Relaxed structures: Fm-3m PbS(110) on Pnma LaScO3(001)

2 cells of PbS(110) on 1 of LaScO3(001), with [001] along [100]; the film is strained by −2.7% and −3.9% in the plane and +3.3% along its normal. The learned potential PET-MAD placed the film on the substrate, for up to three pairs of terminations. DFT then relaxed up to 6 Å on each side of the interface, with the rest of the substrate held and the rest of the film rigid, and the same atoms of each slab alone.

The interface (14 La, 42 O, 22 Pb, 22 S and 14 Sc atoms), relaxed in r2SCAN+rVV10:
114
Lattice="5.7861 0 0 0 8.0829 0 0 0 56" pbc="T T F"
O 2.027 0.126 6.847
O 2.025 3.919 6.843
O 0.11 6.065 7.288
La 2.761 6.067 7.586
La 3.05 2.028 7.66
Sc 0.2 4.091 7.744
Sc 0.201 8.038 7.745
O 5.535 2.023 7.886
O 4.121 4.442 8.852
O 4.125 7.679 8.855
O 1.122 4.363 9.479
O 1.125 7.756 9.476
O 2.673 2.022 9.956
La 5.508 6.062 10.43
Sc 2.917 4.045 10.516
Sc 2.918 8.081 10.516
La 0.252 2.023 10.58
O 3.098 6.063 11.075
O 4.594 0.462 11.689
O 4.593 3.58 11.689
O 1.713 0.427 12.19
O 1.713 3.614 12.19
O 0.188 6.062 12.783
Sc 0 0 13.347
La 3.147 2.021 13.284
Sc 0 4.041 13.347
La 2.639 6.062 13.409
O 5.598 2.021 13.911
O 4.073 4.469 14.503
O 4.073 7.655 14.503
O 1.18 4.469 15.026
O 1.18 7.655 15.026
O 2.705 2.021 15.619
La 5.532 6.062 16.121
Sc 2.893 0 16.183
La 0.254 2.021 16.245
Sc 2.893 4.041 16.183
O 3.081 6.062 16.747
O 4.606 0.427 17.34
O 4.606 3.614 17.34
O 1.713 0.427 17.862
O 1.713 3.614 17.862
O 0.188 6.062 18.455
Sc 0 0 19.019
La 3.147 2.021 18.957
Sc 0 4.041 19.019
La 2.639 6.062 19.081
O 5.598 2.021 19.583
O 4.073 4.469 20.176
O 4.073 7.655 20.176
O 1.207 4.439 20.685
O 1.204 7.682 20.693
O 2.735 2.017 21.334
La 5.534 6.051 21.784
Sc 2.909 0.003 21.858
La 0.264 2.023 21.913
Sc 2.909 4.038 21.861
O 3.039 6.059 22.41
O 4.74 3.786 22.843
O 4.736 0.229 22.864
O 1.807 0.4 23.643
O 1.752 3.604 23.597
O 0.278 6.059 24.196
Sc 5.713 0.009 24.59
Sc 5.7 4.014 24.615
La 2.66 6.125 24.717
O 5.409 2.007 24.941
La 2.956 2.084 24.892
O 3.917 4.282 25.561
O 4.116 7.682 25.785
S 1.473 0.448 27.135
S 1.201 4.52 27.081
Pb 4.702 1.032 27.534
Pb 4.426 5.138 27.633
Pb 1.643 7.046 29.544
Pb 1.564 3.025 29.575
S 4.595 7.33 29.717
S 4.455 3.207 29.789
S 1.64 0.94 31.686
Pb 4.519 1.108 31.835
S 1.585 4.978 31.756
Pb 4.503 5.138 31.842
Pb 1.612 3.12 33.995
S 4.505 3.12 33.995
Pb 1.612 7.162 33.995
S 4.505 7.162 33.995
S 1.612 1.099 36.166
Pb 4.505 1.099 36.166
S 1.612 5.141 36.166
Pb 4.505 5.141 36.166
Pb 1.612 3.12 38.337
S 4.505 3.12 38.337
Pb 1.612 7.162 38.337
S 4.505 7.162 38.337
S 1.612 1.099 40.508
Pb 4.505 1.099 40.508
S 1.612 5.141 40.508
Pb 4.505 5.141 40.508
Pb 1.612 3.12 42.679
S 4.505 3.12 42.679
Pb 1.612 7.162 42.679
S 4.505 7.162 42.679
S 1.619 1.099 44.724
Pb 4.502 1.101 44.75
S 1.619 5.14 44.724
Pb 4.502 5.142 44.75
Pb 1.612 3.121 47.142
Pb 1.612 7.162 47.142
S 4.502 3.123 47.236
S 4.502 7.165 47.236
S 1.595 1.103 49.034
S 1.595 5.144 49.034
Pb 4.539 1.103 49.123
Pb 4.539 5.145 49.123

The strained slab of Fm-3m PbS(110) alone (22 Pb and 22 S atoms), relaxed in r2SCAN+rVV10:
44
Lattice="5.7861 0 0 0 8.0829 0 0 0 35.84" pbc="T T F"
Pb 4.383 1.101 7.136
Pb 4.635 5.145 7.133
S 1.666 1.101 7.226
S 1.555 5.146 7.224
S 4.505 3.123 9.033
S 4.506 7.164 9.032
Pb 1.611 3.122 9.127
Pb 1.612 7.162 9.129
S 1.613 1.097 11.527
Pb 4.509 1.1 11.498
S 1.592 5.139 11.528
Pb 4.504 5.142 11.498
Pb 1.605 3.119 13.579
S 4.498 3.119 13.579
Pb 1.605 7.16 13.579
S 4.498 7.16 13.579
S 1.605 1.098 15.75
Pb 4.498 1.098 15.75
S 1.605 5.14 15.75
Pb 4.498 5.14 15.75
Pb 1.605 3.119 17.921
S 4.498 3.119 17.921
Pb 1.605 7.16 17.921
S 4.498 7.16 17.921
S 1.605 1.098 20.092
Pb 4.498 1.098 20.092
S 1.605 5.14 20.092
Pb 4.498 5.14 20.092
Pb 1.605 3.119 22.263
S 4.498 3.119 22.263
Pb 1.605 7.16 22.263
S 4.498 7.16 22.263
S 1.611 1.098 24.308
Pb 4.494 1.099 24.334
S 1.611 5.139 24.308
Pb 4.494 5.141 24.334
Pb 1.604 3.12 26.726
Pb 1.604 7.161 26.726
S 4.494 3.122 26.82
S 4.494 7.164 26.82
S 1.587 1.101 28.618
S 1.587 5.143 28.618
Pb 4.531 1.102 28.707
Pb 4.531 5.144 28.707

The interface (14 La, 42 O, 22 Pb, 22 S and 14 Sc atoms), relaxed in r2SCAN+rVV10:
114
Lattice="5.7861 0 0 0 8.0829 0 0 0 56" pbc="T T F"
O 3.635 0.083 6.541
O 1.977 3.937 6.609
O 0.246 6.12 7.052
La 3.037 2.162 7.5
Sc 0.191 4.121 7.527
La 2.69 6.165 7.452
Sc 5.449 8.001 7.5
O 5.593 2.027 7.781
O 4.074 4.418 8.576
O 4.284 7.495 8.985
O 1.315 7.734 9.025
O 1.11 4.314 9.283
O 2.726 2.021 9.811
Sc 2.928 4.052 10.348
La 5.61 6.052 10.286
La 0.249 2.026 10.364
Sc 2.899 8.072 10.37
O 3.047 6.041 10.931
O 4.627 3.619 11.479
O 4.588 0.496 11.559
O 1.713 0.427 12.022
O 1.713 3.614 12.022
O 0.188 6.062 12.614
La 3.147 2.021 13.116
Sc 0 0 13.178
Sc 0 4.041 13.178
La 2.639 6.062 13.24
O 5.598 2.021 13.742
O 4.073 4.469 14.335
O 4.073 7.655 14.335
O 1.18 4.469 14.858
O 1.18 7.655 14.858
O 2.705 2.021 15.45
Sc 2.893 0 16.015
Sc 2.893 4.041 16.015
La 5.532 6.062 15.952
La 0.254 2.021 16.077
O 3.081 6.062 16.579
O 4.606 0.427 17.171
O 4.606 3.614 17.171
O 1.713 0.427 17.694
O 1.713 3.614 17.694
O 0.188 6.062 18.287
La 3.147 2.021 18.788
Sc 0 0 18.851
Sc 0 4.041 18.851
La 2.639 6.062 18.913
O 5.598 2.021 19.415
O 4.073 4.469 20.007
O 4.073 7.655 20.007
O 1.196 7.607 20.465
O 1.16 4.423 20.559
O 2.772 2.033 21.146
Sc 2.848 0 21.653
Sc 2.892 4.04 21.674
La 5.55 6.052 21.663
La 0.187 2.052 21.758
O 3.026 6.059 22.195
O 4.693 3.77 22.769
O 4.363 0.303 23.101
O 1.456 0.528 23.081
O 1.753 3.651 23.434
O 0.258 6.078 24.04
La 3.084 1.972 24.482
Sc 5.748 4.011 24.534
La 2.742 6.039 24.509
Sc 0.137 0.076 24.556
O 5.509 2.019 24.903
O 3.903 4.188 25.403
O 1.935 0.064 25.585
S 1.322 4.83 27.019
S 4.517 7.157 26.977
Pb 3.905 4.423 27.63
Pb 2.042 7.685 27.747
Pb 0.009 1.87 29.913
S 3 1.89 29.912
Pb 0.174 5.894 29.947
S 2.98 5.926 30.187
S 0.106 3.847 31.911
S 0.1 7.992 31.905
Pb 2.989 3.842 32.002
Pb 2.997 8.011 31.998
Pb 0.113 1.881 34.289
S 3.006 1.881 34.289
Pb 0.113 5.923 34.289
S 3.006 5.923 34.289
S 0.113 3.902 36.46
Pb 3.006 3.902 36.46
S 0.113 7.944 36.46
Pb 3.006 7.944 36.46
Pb 0.113 1.881 38.631
S 3.006 1.881 38.631
Pb 0.113 5.923 38.631
S 3.006 5.923 38.631
S 0.113 3.902 40.802
Pb 3.006 3.902 40.802
S 0.113 7.944 40.802
Pb 3.006 7.944 40.802
Pb 0.113 1.881 42.972
S 3.006 1.881 42.972
Pb 0.113 5.923 42.972
S 3.006 5.923 42.972
S 0.119 3.902 45.018
Pb 3.003 3.903 45.043
S 0.119 7.943 45.018
Pb 3.003 7.945 45.043
Pb 0.113 1.882 47.435
Pb 0.113 5.924 47.435
S 3.002 1.885 47.53
S 3.002 5.926 47.53
S 0.095 3.905 49.328
S 0.095 7.947 49.328
Pb 3.039 3.906 49.417
Pb 3.039 7.947 49.417
